Relaxed crystal structures

K3NaV2O7 (C2/m), relaxed in r2SCAN+rVV10:
{"group": "C2/m", "cell": {"a": 10.122, "b": 5.872, "c": 6.974, "beta": 101.05}, "sites": [["K", "2a", 0, 0, 0], ["K", "4i", 0.3235, 0, 0.295], ["Na", "2c", 0, 0, 0.5], ["V", "4i", 0.3675, 0, 0.7842], ["O", "2b", 0, 0.5, 0], ["O", "4i", 0.2123, 0, 0.8375], ["O", "8j", 0.1077, 0.2659, 0.3425]]}

Na3VO4 (Pmn21), relaxed in r2SCAN+rVV10:
{"group": "Pmn2_1", "cell": {"a": 7.016, "b": 6.06, "c": 5.452}, "sites": [["Na", "4b", 0.2439, 0.3261, 0.985], ["Na", "2a", 0.5, 0.8433, 0.9829], ["V", "2a", 0, 0.824, -0.0019], ["O", "4b", 0.2025, 0.6902, 0.8992], ["O", "2a", 0, 0.0935, 0.9008], ["O", "2a", 0.5, 0.1796, 0.8106]]}

K2O2 (Cmce), relaxed in r2SCAN+rVV10:
{"group": "Cmce", "cell": {"a": 6.665, "b": 6.91, "c": 6.397}, "sites": [["K", "8e", 0.25, 0.341, 0.25], ["O", "8f", 0, 0.088, 0.0691]]}

Na2O2 (Cmce), relaxed in r2SCAN+rVV10:
{"group": "Cmce", "cell": {"a": 5.95, "b": 6.123, "c": 5.51}, "sites": [["Na", "8e", 0.25, 0.3474, 0.25], ["O", "8f", 0, 0.0974, 0.0852]]}

Na2O2 (P42/mnm), relaxed in r2SCAN+rVV10:
{"group": "P4_2/mnm", "cell": {"a": 6.05, "c": 3.412}, "sites": [["Na", "4f", 0.3396, 0.3396, 0], ["O", "4f", 0.0879, 0.0879, 0]]}

Na2O2 (R-3), relaxed in r2SCAN+rVV10:
{"group": "R-3", "cell": {"a": 12.077, "c": 4.249}, "sites": [["Na", "18f", 0.2, 0.2396, 0.7226], ["O", "18f", 0.173, 0.2857, 0.2267]]}

Na2O2 (I41/a), relaxed in r2SCAN+rVV10:
{"group": "I4_1/a", "origin": 2, "cell": {"a": 10.473, "c": 4.076}, "sites": [["Na", "16f", -0.097, 0.1055, 0.371], ["O", "16f", -0.04, 0.0387, -0.1208]]}

Na2O2 (Immm), relaxed in r2SCAN+rVV10:
{"group": "Immm", "cell": {"a": 3.524, "b": 6.005, "c": 4.812}, "sites": [["Na", "4g", 0, 0.2717, 0], ["O", "4i", 0, 0, 0.342]]}

Na2O2 (Pa-3), relaxed in r2SCAN+rVV10:
{"group": "Pa-3", "cell": {"a": 5.963}, "sites": [["Na", "8c", 0.2879, 0.2879, 0.2879], ["O", "8c", 0.0729, 0.0729, 0.0729]]}

K3V(O2)4 (I-42m), relaxed in r2SCAN+rVV10:
{"group": "I-42m", "cell": {"a": 6.658, "c": 7.486}, "sites": [["V", "2a", 0, 0, 0], ["K", "2b", 0, 0, 0.5], ["K", "4d", 0, 0.5, 0.25], ["O", "8i", 0.1355, 0.1355, 0.1861], ["O", "8i", 0.2056, 0.2056, 0.0135]]}
